Relaxed structures from a DFT study of interstitial P in HfZrO4 (P21)

They can include metastable forms and reference structures, such as a clean host or a free molecule. Learned potentials proposed many of the starting structures, and made any amorphous part.

A periodic cell (Hf32O128PZr32, charge -3), relaxed in r2SCAN:
193
Lattice="10.1016 -10.1551 -0.0009 -10.1016 -10.1551 0.0009 -10.097 0 -10.5312" pbc="T T T"
Hf -13.971 -15.228 -10.363
Hf -9.011 -15.097 -10.374
Hf -13.931 -10.204 -10.366
Hf -8.925 -10.107 -10.356
Hf -3.856 -10.136 -10.37
Hf -13.942 -5.031 -10.361
Hf -8.921 -5.046 -10.358
Hf -19.007 -10.072 -10.315
P -8.171 -17.466 -10.082
O -2.864 -11.974 -9.87
O -7.9 -11.888 -9.855
O -2.862 -6.899 -9.854
O -7.956 -1.923 -9.912
O -12.947 -11.966 -9.816
O -12.961 -6.87 -9.839
O -7.91 -6.865 -9.846
O -5.222 -13.92 -9.355
O -15.222 -8.912 -9.369
O -5.253 -8.86 -9.351
O -10.34 -13.861 -9.313
O -10.291 -8.837 -9.318
O -10.3 -3.789 -9.34
O -5.254 -3.794 -9.339
O -5.239 -16.467 -9.17
O -10.403 -16.38 -9.156
O -0.242 -11.422 -9.188
O -0.351 -8.886 -9.203
O -15.339 -11.418 -9.133
O -10.269 -11.362 -9.123
O -5.244 -11.395 -9.141
O -10.293 -6.319 -9.132
O -5.247 -6.327 -9.143
O -7.894 -14.35 -8.727
O -13.03 -14.539 -8.599
O -2.885 -14.514 -8.614
O -12.949 -9.45 -8.599
O -2.96 -9.515 -8.57
O -7.94 -9.401 -8.61
O -7.967 -4.392 -8.593
O -8.178 -20.088 -8.426
Zr -8.907 -12.632 -8.057
Zr -3.859 -12.647 -8.096
Zr -8.922 -7.577 -8.07
Zr -3.866 -7.599 -8.085
Zr -8.909 -2.461 -8.104
Zr -13.979 -12.677 -8.049
Zr -14.015 -7.612 -8.05
Zr -8.756 -17.863 -7.765
Zr -6.222 -10.091 -7.752
Zr -11.302 -15.238 -7.726
Zr -6.273 -15.127 -7.721
Zr -16.363 -10.148 -7.681
Zr -11.274 -10.128 -7.708
Zr -1.17 -10.137 -7.734
Zr -11.282 -5.052 -7.734
Zr -6.243 -5.046 -7.739
O -6.749 -18.281 -7.484
O -12.247 -11.984 -7.196
O -2.142 -12.022 -7.212
O -7.197 -11.875 -7.208
O -12.286 -6.916 -7.191
O -7.201 -6.905 -7.205
O -2.211 -6.938 -7.174
O -7.155 -1.972 -7.201
O -7.725 -16.293 -6.87
O -9.896 -13.986 -6.714
O -4.852 -13.922 -6.682
O -9.891 -8.86 -6.662
O -4.873 -8.843 -6.665
O -9.909 -3.801 -6.685
O -4.871 -3.795 -6.66
O -14.754 -8.929 -6.56
O -4.951 -16.481 -6.506
O -14.94 -11.43 -6.464
O -4.814 -11.367 -6.501
O 0.191 -11.443 -6.464
O 0.204 -8.944 -6.52
O -9.919 -6.332 -6.481
O -4.854 -6.314 -6.487
O -9.881 -11.418 -6.448
O 0.013 -6.37 -6.4
O -2.204 -14.509 -5.964
O -7.256 -14.192 -5.966
O -2.206 -9.423 -5.974
O -2.224 -4.3 -5.961
O -12.211 -9.46 -5.904
O -7.238 -9.389 -5.95
O -7.221 -4.39 -5.93
O 2.974 -9.744 -5.741
Hf -6.227 -17.89 -5.523
Hf -1.179 -12.705 -5.452
Hf -11.251 -12.707 -5.436
Hf -6.198 -12.576 -5.441
Hf -11.273 -7.606 -5.429
Hf -6.219 -7.581 -5.443
Hf -1.202 -7.643 -5.387
Hf -6.227 -2.524 -5.438
Hf -8.793 -15.335 -5.249
Hf -3.919 -15.223 -5.112
Hf -13.948 -10.155 -5.07
Hf -8.923 -10.113 -5.081
Hf -3.87 -10.127 -5.099
Hf -8.937 -5.069 -5.108
Hf -3.896 -5.04 -5.115
Hf 1.163 -10.215 -5.03
O -2.864 -17.022 -4.588
O 2.153 -12.076 -4.559
O -2.841 -11.945 -4.58
O 2.195 -7.071 -4.581
O -7.929 -6.885 -4.593
O -2.848 -6.833 -4.566
O -2.831 -1.822 -4.557
O -7.861 -11.853 -4.542
O -0.21 -13.959 -4.073
O -5.255 -13.91 -4.085
O -5.233 -8.85 -4.081
O -5.248 -3.785 -4.056
O -0.165 -3.806 -4.105
O -0.218 -8.895 -4
O 4.846 -8.86 -4.039
O -10.275 -8.847 -4.046
O -5.227 -16.461 -3.872
O -0.197 -16.489 -3.894
O -10.275 -11.408 -3.87
O -5.187 -11.385 -3.87
O 4.884 -11.412 -3.853
O -5.221 -6.309 -3.917
O -0.189 -11.434 -3.848
O -0.138 -6.354 -3.845
O -7.937 -14.603 -3.407
O -2.937 -14.526 -3.366
O -2.863 -9.414 -3.371
O -2.889 -19.581 -3.331
O 2.121 -14.578 -3.323
O 2.1 -9.531 -3.257
O -7.95 -9.419 -3.305
O -2.89 -4.373 -3.338
Zr -3.871 -17.732 -2.797
Zr -8.912 -12.701 -2.845
Zr -3.865 -12.68 -2.804
Zr 1.19 -12.69 -2.786
Zr -8.887 -7.557 -2.771
Zr -3.844 -7.575 -2.848
Zr 1.186 -7.614 -2.779
Zr -3.855 -2.529 -2.789
Zr -6.229 -15.204 -2.483
Zr -1.209 -15.213 -2.499
Zr -6.249 -10.173 -2.475
Zr -11.269 -10.121 -2.458
Zr -1.17 -10.119 -2.455
Zr 3.877 -10.129 -2.463
Zr -6.236 -5.067 -2.478
Zr -1.143 -5.064 -2.509
O -7.037 -6.976 -2.061
O -7.143 -12.107 -2.007
O -2.111 -6.936 -1.952
O -2.176 -17.043 -1.921
O -2.164 -11.957 -1.929
O 2.904 -11.989 -1.939
O 2.906 -6.912 -1.943
O -2.147 -1.814 -1.927
O -4.782 -8.92 -1.466
O -4.86 -13.962 -1.41
O 0.134 -13.901 -1.41
O 0.188 -8.856 -1.366
O 5.242 -8.864 -1.402
O -9.953 -8.847 -1.418
O -4.875 -3.791 -1.399
O 0.196 -3.783 -1.427
O 0.133 -16.377 -1.307
O -4.731 -6.301 -1.274
O -4.859 -16.486 -1.208
O -9.867 -11.379 -1.223
O -4.82 -11.444 -1.215
O 0.201 -11.384 -1.197
O 5.239 -11.405 -1.202
O 0.204 -6.317 -1.19
O -2.219 -14.453 -0.71
O 2.816 -14.464 -0.748
O -7.093 -9.705 -0.662
O -2.171 -9.42 -0.686
O 2.859 -9.391 -0.693
O 7.915 -9.413 -0.685
O 2.861 -4.372 -0.71
O -2.177 -4.335 -0.718
Hf -6.231 -12.685 -0.187
Hf -1.177 -12.65 -0.179
Hf 3.861 -12.675 -0.171
Hf -5.925 -7.667 -0.239
Hf -1.174 -7.584 -0.163
Hf 3.876 -7.591 -0.179
Hf -1.139 -2.5 -0.189
Hf -1.085 -17.725 -0.12

A periodic cell (Hf32O128PZr32, charge -1), relaxed in r2SCAN:
193
Lattice="10.1016 -10.1551 -0.0009 -10.1016 -10.1551 0.0009 -10.097 0 -10.5312" pbc="T T T"
Hf -13.953 -15.262 -10.352
Hf -8.952 -15.158 -10.356
Hf -13.925 -10.169 -10.4
Hf -3.889 -10.155 -10.34
Hf -8.928 -10.122 -10.35
Hf -13.99 -5.071 -10.329
Hf -8.912 -5.033 -10.344
O -7.946 -2.154 -9.952
O -7.924 -16.866 -9.822
O -12.962 -11.986 -9.837
O -2.891 -11.985 -9.849
O -7.904 -11.91 -9.831
O -7.896 -6.866 -9.825
O -2.866 -6.88 -9.834
O -12.924 -6.841 -9.801
O -15.113 -8.861 -9.417
O -5.243 -13.95 -9.329
O -10.307 -13.867 -9.321
O -0.177 -11.35 -9.29
O -5.27 -8.876 -9.33
O -10.283 -8.835 -9.297
O -10.307 -3.768 -9.309
O -5.233 -3.829 -9.331
O -15.347 -11.444 -9.156
O -5.244 -16.503 -9.058
O -10.282 -16.343 -9.138
O -10.288 -11.365 -9.135
O -5.256 -11.418 -9.119
O -5.221 -6.353 -9.099
O -10.271 -6.304 -9.122
O -0.665 -8.555 -9.014
P -8.413 -19.992 -8.672
O -13.002 -14.518 -8.608
O -2.889 -14.513 -8.59
O -7.934 -14.423 -8.617
O -12.936 -9.481 -8.593
O -7.948 -9.426 -8.589
O -7.965 -4.432 -8.563
O -7.214 -18.8 -8.494
O -3.004 -9.56 -8.547
Zr -13.947 -12.703 -8.058
Zr -3.853 -12.657 -8.056
Zr -8.916 -12.633 -8.06
Zr -13.939 -7.623 -8.062
Zr -8.913 -7.571 -8.056
Zr -8.903 -2.474 -8.082
Zr -9.004 -17.642 -8.048
Zr -3.84 -7.635 -8.044
Zr -11.297 -15.17 -7.711
Zr -6.264 -15.184 -7.702
Zr -11.249 -10.115 -7.71
Zr -6.228 -10.121 -7.728
Zr -1.116 -10.077 -7.736
Zr -6.236 -5.075 -7.71
Zr -11.27 -5.037 -7.725
Zr -16.23 -10.26 -7.647
O -12.236 -11.987 -7.201
O -2.122 -12.003 -7.212
O -7.199 -11.938 -7.172
O -12.23 -6.907 -7.178
O -7.201 -6.924 -7.168
O -7.096 -2.02 -7.202
O -2.204 -6.84 -7.146
O -7.367 -16.792 -6.985
O -9.916 -13.926 -6.675
O -4.864 -13.94 -6.661
O -9.891 -3.768 -6.664
O -4.851 -3.818 -6.659
O -14.931 -8.877 -6.633
O -4.883 -8.863 -6.645
O -9.895 -8.847 -6.628
O -4.866 -16.498 -6.462
O -9.881 -11.389 -6.466
O -4.829 -11.395 -6.465
O 0.196 -11.387 -6.468
O 0.211 -8.786 -6.474
O -9.898 -6.314 -6.453
O -9.987 -16.438 -6.443
O -14.906 -11.44 -6.441
O -4.865 -6.344 -6.433
O -2.188 -14.488 -5.958
O -2.201 -9.367 -5.978
O -7.262 -14.369 -5.942
O 2.886 -9.464 -5.927
O -12.282 -9.41 -5.934
O -7.243 -9.409 -5.931
O -7.217 -4.406 -5.908
O -2.221 -4.293 -5.949
Hf -6.242 -17.766 -5.454
Hf -1.158 -12.675 -5.453
Hf -11.284 -12.666 -5.447
Hf -6.204 -12.647 -5.438
Hf -11.266 -7.595 -5.421
Hf -6.231 -7.595 -5.417
Hf -1.177 -7.582 -5.397
Hf -6.227 -2.578 -5.405
Hf -8.879 -15.259 -5.136
Hf -3.877 -15.227 -5.11
Hf -13.976 -10.133 -5.072
Hf -8.928 -10.123 -5.072
Hf -3.848 -10.126 -5.107
Hf 1.155 -10.114 -5.067
Hf -8.931 -5.066 -5.075
Hf -3.877 -5.077 -5.083
O -2.851 -17.023 -4.565
O 2.186 -11.978 -4.584
O -2.843 -11.938 -4.582
O -2.854 -1.779 -4.557
O -7.881 -11.919 -4.526
O -7.915 -6.887 -4.526
O -2.861 -6.854 -4.525
O 2.205 -6.886 -4.506
O -5.239 -13.948 -4.075
O -0.201 -13.948 -4.065
O -5.231 -8.865 -4.067
O -0.18 -3.816 -4.103
O -10.307 -8.871 -4.022
O -0.233 -8.858 -3.977
O 4.836 -8.867 -4.047
O -5.247 -3.821 -4.048
O -5.233 -16.496 -3.878
O -0.185 -16.491 -3.854
O -10.315 -11.417 -3.923
O -5.229 -11.415 -3.862
O -0.183 -11.403 -3.867
O 4.853 -11.413 -3.862
O -5.244 -6.343 -3.823
O -0.166 -6.332 -3.843
O -7.927 -14.521 -3.357
O -2.923 -19.583 -3.336
O -2.895 -14.521 -3.349
O 2.148 -14.528 -3.318
O 2.133 -9.456 -3.319
O -7.943 -9.439 -3.291
O -2.891 -9.444 -3.341
O -2.885 -4.36 -3.328
Zr -8.971 -12.742 -2.906
Zr -3.886 -17.748 -2.792
Zr -3.846 -12.682 -2.825
Zr 1.185 -12.672 -2.802
Zr -8.917 -7.595 -2.758
Zr -3.867 -7.583 -2.766
Zr 1.177 -7.6 -2.759
Zr -3.909 -2.532 -2.794
Zr -6.228 -15.251 -2.485
Zr -1.19 -15.226 -2.466
Zr -11.342 -10.147 -2.478
Zr -6.144 -10.082 -2.504
Zr -1.17 -10.118 -2.456
Zr 3.863 -10.13 -2.454
Zr -1.189 -5.085 -2.459
Zr -6.251 -5.085 -2.421
O -2.179 -17.049 -1.929
O -2.171 -11.96 -1.923
O 2.882 -11.971 -1.927
O -7.21 -6.919 -1.871
O -2.147 -6.906 -1.898
O 2.91 -6.923 -1.921
O -2.262 -1.799 -1.909
O -7.399 -11.777 -1.797
O -4.868 -13.96 -1.429
O 0.159 -13.944 -1.409
O -4.8 -8.886 -1.435
O 0.195 -8.872 -1.356
O 5.232 -8.87 -1.392
O 0.187 -3.853 -1.407
O -4.875 -3.807 -1.39
O 0.037 -1.426 -1.418
O -9.889 -8.975 -1.345
O -4.855 -16.49 -1.2
O 0.194 -16.505 -1.201
O -4.879 -11.431 -1.242
O 0.198 -11.404 -1.202
O 5.207 -11.409 -1.19
O 0.209 -6.345 -1.173
O -4.877 -6.347 -1.13
O -2.206 -14.485 -0.697
O 2.833 -14.443 -0.706
O -7.109 -9.376 -0.703
O -2.164 -9.399 -0.685
O 2.848 -9.396 -0.69
O 7.888 -9.411 -0.701
O -2.213 -4.35 -0.687
O 2.893 -4.391 -0.731
Hf -8.65 -10.583 -0.439
Hf -1.18 -17.784 -0.154
Hf -6.147 -12.774 -0.181
Hf -1.171 -12.667 -0.176
Hf 3.865 -12.68 -0.155
Hf 3.877 -7.603 -0.154
Hf -1.231 -2.558 -0.169
Hf -1.156 -7.585 -0.137
Hf -6.259 -7.608 -0.033

A periodic cell (Hf32O128PZr32, charge +1), relaxed in r2SCAN:
193
Lattice="10.1016 -10.1551 -0.0009 -10.1016 -10.1551 0.0009 -10.097 0 -10.5312" pbc="T T T"
Hf -13.957 -10.197 -10.365
Hf -19.02 -10.144 -10.363
Hf -14.001 -15.229 -10.349
Hf -9.353 -15.124 -10.293
Hf -8.922 -10.148 -10.344
Hf -3.868 -10.129 -10.346
Hf -13.941 -5.146 -10.345
Hf -8.93 -5.066 -10.346
P -6.719 -15.608 -10.067
O -7.858 -16.848 -9.931
O -12.997 -11.989 -9.818
O -7.896 -11.936 -9.794
O -2.837 -11.92 -9.816
O -12.869 -6.895 -9.829
O -7.896 -6.868 -9.823
O -2.876 -6.891 -9.837
O -7.892 -1.766 -9.814
O -5.188 -13.899 -9.361
O -15.31 -8.928 -9.362
O -10.284 -8.87 -9.316
O -5.243 -8.871 -9.322
O -0.178 -8.857 -9.334
O -10.301 -3.786 -9.321
O -5.272 -3.804 -9.322
O -10.54 -13.881 -9.245
O -10.345 -16.491 -9.11
O -15.343 -11.436 -9.109
O -10.295 -11.398 -9.137
O -5.232 -11.393 -9.129
O -0.171 -11.4 -9.125
O -10.261 -6.326 -9.111
O -5.251 -6.34 -9.122
O -5.036 -16.596 -9
O -7.923 -19.516 -8.639
O -13.078 -14.579 -8.553
O -2.871 -14.517 -8.614
O -12.974 -9.502 -8.613
O -7.942 -9.43 -8.599
O -2.881 -9.426 -8.611
O -7.95 -4.354 -8.592
O -8.232 -14.523 -8.507
Zr -3.855 -12.693 -8.059
Zr -8.919 -7.596 -8.052
Zr -3.881 -7.59 -8.059
Zr -8.925 -2.521 -8.053
Zr -8.96 -17.758 -8.014
Zr -13.992 -12.693 -8.031
Zr -8.943 -12.669 -8.018
Zr -13.885 -7.686 -8.002
Zr -6.263 -15.238 -7.668
Zr -1.193 -10.151 -7.735
Zr -16.345 -10.145 -7.745
Zr -11.268 -10.149 -7.713
Zr -6.243 -10.131 -7.721
Zr -11.272 -5.054 -7.719
Zr -6.247 -5.068 -7.728
Zr -11.36 -15.197 -7.648
O -7.231 -17.071 -7.208
O -12.273 -11.985 -7.168
O -7.22 -11.971 -7.175
O -2.15 -11.985 -7.183
O -12.229 -6.889 -7.165
O -7.208 -6.905 -7.177
O -2.165 -6.911 -7.172
O -7.226 -1.813 -7.167
O -4.857 -13.953 -6.654
O -14.991 -8.901 -6.667
O -4.867 -8.881 -6.674
O 0.182 -8.869 -6.677
O -9.981 -13.931 -6.593
O -9.921 -8.871 -6.649
O -9.918 -3.791 -6.649
O -4.899 -3.802 -6.648
O -9.918 -16.486 -6.455
O -4.86 -11.418 -6.476
O 0.193 -11.407 -6.456
O -4.858 -6.341 -6.468
O -4.886 -16.507 -6.406
O -14.969 -11.424 -6.449
O -9.925 -11.403 -6.443
O -9.893 -6.327 -6.437
O -2.2 -14.489 -5.951
O -7.295 -14.448 -5.957
O -12.329 -9.387 -5.968
O -7.255 -9.411 -5.959
O -2.193 -9.416 -5.97
O 2.832 -9.417 -5.974
O -7.263 -4.332 -5.935
O -2.242 -4.316 -5.93
Hf -6.236 -17.781 -5.42
Hf -11.287 -12.672 -5.404
Hf -6.231 -12.686 -5.434
Hf -1.173 -12.695 -5.425
Hf -11.268 -7.602 -5.413
Hf -6.225 -7.622 -5.437
Hf -1.169 -7.617 -5.428
Hf -6.232 -2.534 -5.421
Hf -8.956 -15.207 -5.074
Hf -3.893 -15.229 -5.096
Hf -13.985 -10.165 -5.081
Hf -3.869 -10.171 -5.113
Hf 1.177 -10.162 -5.085
Hf -8.93 -10.147 -5.086
Hf -8.924 -5.077 -5.068
Hf -3.912 -5.07 -5.092
O -2.846 -17.017 -4.553
O -2.863 -11.979 -4.572
O -7.898 -6.871 -4.552
O -2.84 -6.863 -4.584
O 2.2 -6.86 -4.571
O 2.193 -11.96 -4.533
O -7.904 -11.941 -4.547
O -2.881 -1.808 -4.536
O -5.269 -13.965 -4.058
O -10.297 -8.877 -4.052
O -5.228 -8.896 -4.086
O -0.18 -8.879 -4.069
O 4.847 -8.889 -4.067
O -5.263 -3.817 -4.058
O -0.186 -13.959 -4.038
O -0.232 -3.798 -4.025
O -10.293 -11.418 -3.856
O -5.236 -11.433 -3.874
O -0.189 -11.424 -3.854
O -5.234 -6.357 -3.895
O -0.181 -6.333 -3.87
O -5.241 -16.504 -3.839
O -0.18 -16.501 -3.839
O 4.854 -11.434 -3.839
O -2.863 -9.485 -3.371
O -2.897 -19.603 -3.341
O -7.968 -14.529 -3.327
O -2.917 -14.524 -3.332
O -7.949 -9.444 -3.346
O 2.164 -9.445 -3.341
O -2.932 -4.403 -3.311
O 2.167 -14.548 -3.249
Zr -3.787 -7.637 -2.859
Zr -3.887 -17.763 -2.797
Zr -8.934 -12.69 -2.782
Zr -3.893 -12.69 -2.799
Zr 1.181 -12.675 -2.784
Zr -8.919 -7.617 -2.789
Zr 1.183 -7.592 -2.798
Zr -3.886 -2.562 -2.776
Zr -6.246 -15.227 -2.458
Zr -1.233 -15.231 -2.483
Zr -11.294 -10.154 -2.469
Zr -6.248 -10.183 -2.499
Zr -1.16 -10.129 -2.466
Zr 3.863 -10.141 -2.465
Zr -6.2 -5.166 -2.495
Zr -1.188 -5.078 -2.458
O -7.142 -6.982 -1.972
O -2.048 -6.988 -1.973
O -2.179 -17.071 -1.925
O -7.221 -11.994 -1.918
O -2.186 -11.968 -1.926
O 2.889 -12.004 -1.881
O 2.893 -6.923 -1.921
O -2.169 -1.843 -1.92
O -4.825 -8.953 -1.456
O -4.88 -13.967 -1.396
O 0.11 -13.926 -1.367
O -9.924 -8.881 -1.402
O 0.219 -8.883 -1.397
O 5.231 -8.885 -1.401
O -5.008 -3.837 -1.385
O 0.163 -3.8 -1.383
O -4.601 -6.45 -1.328
O -4.869 -16.5 -1.187
O 0.143 -16.492 -1.178
O -9.915 -11.416 -1.19
O -4.871 -11.444 -1.197
O 0.197 -11.409 -1.204
O 5.27 -11.413 -1.192
O 0.221 -6.327 -1.195
O -2.212 -14.505 -0.681
O -2.174 -9.45 -0.691
O -7.247 -9.415 -0.729
O 2.869 -9.44 -0.683
O 7.899 -9.42 -0.704
O -2.236 -4.332 -0.707
O 2.837 -4.332 -0.692
O 2.626 -14.492 -0.5
Hf -6.044 -7.725 -0.311
Hf -1.226 -17.8 -0.176
Hf -6.235 -12.696 -0.157
Hf -1.237 -12.616 -0.189
Hf -1.132 -7.624 -0.174
Hf 3.869 -7.614 -0.16
Hf -1.182 -2.529 -0.163
Hf 3.917 -12.571 -0.128

A periodic cell (Hf32O128PZr32, charge +3), relaxed in r2SCAN:
193
Lattice="10.1016 -10.1551 -0.0009 -10.1016 -10.1551 0.0009 -10.097 0 -10.5312" pbc="T T T"
Hf -18.987 -10.315 -10.523
Hf -13.991 -15.232 -10.398
Hf -8.924 -10.172 -10.375
Hf -13.992 -10.148 -10.373
Hf -3.888 -10.126 -10.391
Hf -13.95 -5.101 -10.387
Hf -8.925 -5.094 -10.368
O -7.859 -16.893 -9.861
O -7.912 -1.88 -9.871
O -7.896 -11.973 -9.835
O -12.967 -11.948 -9.847
O -2.784 -11.886 -9.761
O -12.927 -6.895 -9.839
O -7.896 -6.889 -9.834
O -2.835 -6.859 -9.816
O -10.219 -13.919 -9.401
O -5.22 -13.936 -9.336
O -15.402 -8.879 -9.284
O -10.291 -8.898 -9.347
O -5.252 -8.874 -9.333
O -0.09 -8.933 -9.327
O -10.3 -3.826 -9.33
O -5.249 -3.803 -9.343
O -10.314 -16.409 -9.167
O -0.164 -11.451 -9.157
O -5.229 -11.406 -9.166
O -5.16 -16.482 -9.135
O -15.356 -11.415 -9.14
O -10.285 -11.419 -9.13
O -10.272 -6.361 -9.132
O -5.23 -6.337 -9.147
O -7.857 -14.604 -8.662
O -8.088 -19.871 -8.555
O -13.03 -14.483 -8.649
O -2.914 -14.541 -8.6
O -13.013 -9.476 -8.613
O -7.945 -9.478 -8.615
O -2.912 -9.43 -8.624
O -7.94 -4.389 -8.612
P -9.137 -18.775 -8.152
Zr -13.989 -12.663 -8.089
Zr -8.928 -12.689 -8.086
Zr -3.903 -12.674 -8.112
Zr -13.924 -7.629 -8.07
Zr -8.914 -7.627 -8.071
Zr -3.91 -7.603 -8.074
Zr -8.904 -2.564 -8.052
Zr -8.621 -16.367 -7.881
Zr -1.39 -10.4 -7.774
Zr -11.455 -15.233 -7.745
Zr -5.937 -15.165 -7.711
Zr -16.242 -10.156 -7.667
Zr -11.282 -10.161 -7.743
Zr -6.244 -10.162 -7.737
Zr -11.275 -5.095 -7.739
Zr -6.236 -5.079 -7.741
O -6.944 -17.102 -7.235
O -7.177 -12.056 -7.212
O -12.255 -12.016 -7.206
O -12.222 -6.959 -7.2
O -7.192 -6.934 -7.198
O -2.179 -6.911 -7.185
O -7.199 -1.826 -7.178
O -2.191 -12.121 -7.149
O 0.16 -9.095 -6.882
O -9.882 -14.095 -6.76
O -9.904 -8.925 -6.673
O -4.864 -8.893 -6.671
O -9.904 -3.85 -6.676
O -4.861 -3.799 -6.677
O -4.778 -13.916 -6.603
O -14.92 -8.882 -6.62
O -4.741 -16.471 -6.468
O -9.889 -11.481 -6.485
O -14.947 -11.405 -6.484
O -4.855 -11.422 -6.482
O -9.882 -6.379 -6.475
O -4.849 -6.347 -6.473
O 0.163 -11.503 -6.44
O 0.148 -6.396 -6.344
O -7.265 -14.629 -6.054
O -7.241 -9.452 -5.965
O -2.195 -9.464 -6.007
O -12.279 -9.447 -5.96
O 2.833 -9.39 -6.008
O -7.238 -4.35 -5.972
O -2.217 -4.335 -5.971
O -2.149 -14.567 -5.935
Hf -11.291 -12.703 -5.452
Hf -6.173 -17.761 -5.409
Hf -1.157 -12.758 -5.388
Hf -6.226 -12.696 -5.435
Hf -1.247 -7.66 -5.42
Hf -11.254 -7.633 -5.442
Hf -6.218 -7.634 -5.446
Hf -6.206 -2.566 -5.445
Hf -3.827 -15.233 -5.054
Hf -13.952 -10.156 -5.076
Hf -8.932 -10.18 -5.109
Hf -3.89 -10.163 -5.096
Hf 1.221 -10.248 -5.093
Hf -8.912 -5.109 -5.109
Hf -3.896 -5.081 -5.089
Hf -8.933 -15.227 -4.97
O -7.913 -12.005 -4.588
O -2.844 -11.956 -4.561
O 2.221 -11.987 -4.563
O -7.889 -6.907 -4.571
O -2.839 -6.874 -4.56
O 2.232 -6.871 -4.575
O -2.832 -1.805 -4.57
O -2.817 -17.041 -4.534
O -0.146 -8.916 -4.182
O -5.264 -13.971 -4.065
O -0.172 -13.996 -4.07
O -10.29 -8.902 -4.07
O -5.243 -8.892 -4.055
O 4.864 -8.89 -4.054
O -5.245 -3.818 -4.067
O -0.214 -3.808 -4.073
O -5.206 -16.512 -3.869
O -0.17 -16.526 -3.873
O -10.289 -11.431 -3.878
O -5.25 -11.423 -3.882
O 4.883 -11.435 -3.879
O -5.218 -6.358 -3.869
O -0.156 -11.458 -3.842
O -0.165 -6.37 -3.82
O 2.169 -14.549 -3.354
O 2.173 -9.486 -3.367
O -2.869 -9.429 -3.376
O -2.893 -19.61 -3.33
O -7.93 -14.51 -3.339
O -2.887 -14.507 -3.33
O -7.948 -9.486 -3.341
O -2.892 -4.381 -3.346
Zr -3.865 -17.773 -2.793
Zr -8.929 -12.69 -2.815
Zr -3.878 -12.676 -2.806
Zr 1.212 -12.705 -2.795
Zr 1.201 -7.654 -2.809
Zr -8.906 -7.635 -2.817
Zr -3.874 -7.619 -2.781
Zr -3.862 -2.542 -2.799
Zr -6.219 -15.242 -2.467
Zr -1.19 -15.246 -2.505
Zr -11.292 -10.153 -2.481
Zr -1.19 -10.181 -2.482
Zr -6.226 -10.139 -2.469
Zr 3.885 -10.149 -2.475
Zr -6.218 -5.079 -2.487
Zr -1.188 -5.096 -2.461
O -2.155 -17.07 -1.899
O -2.167 -11.988 -1.931
O 2.908 -11.964 -1.932
O -7.252 -11.941 -1.906
O -7.21 -6.916 -1.922
O -2.172 -6.907 -1.916
O 2.9 -6.928 -1.944
O -2.179 -1.826 -1.9
O 0.151 -13.967 -1.47
O -4.865 -13.967 -1.413
O -9.913 -8.915 -1.403
O -4.874 -8.883 -1.384
O 0.168 -8.913 -1.447
O 5.246 -8.888 -1.395
O -4.858 -3.81 -1.401
O 0.186 -3.828 -1.414
O -9.934 -11.476 -1.252
O -4.854 -16.507 -1.214
O 0.198 -16.513 -1.237
O -4.863 -11.424 -1.221
O 0.197 -11.448 -1.194
O 5.266 -11.42 -1.21
O 0.202 -6.371 -1.196
O -4.866 -6.345 -1.2
O 2.844 -14.421 -0.765
O -2.193 -14.51 -0.703
O -7.25 -9.407 -0.653
O -2.213 -9.433 -0.715
O 2.848 -9.418 -0.715
O 7.93 -9.394 -0.67
O 2.861 -4.361 -0.718
O -2.194 -4.335 -0.696
Hf -1.185 -17.736 -0.19
Hf -6.215 -12.718 -0.186
Hf -1.194 -12.692 -0.176
Hf 3.88 -12.668 -0.202
Hf -6.241 -7.585 -0.151
Hf -1.16 -7.638 -0.182
Hf 3.861 -7.62 -0.177
Hf -1.178 -2.576 -0.174
Hf 1.151 -15.161 -0.024
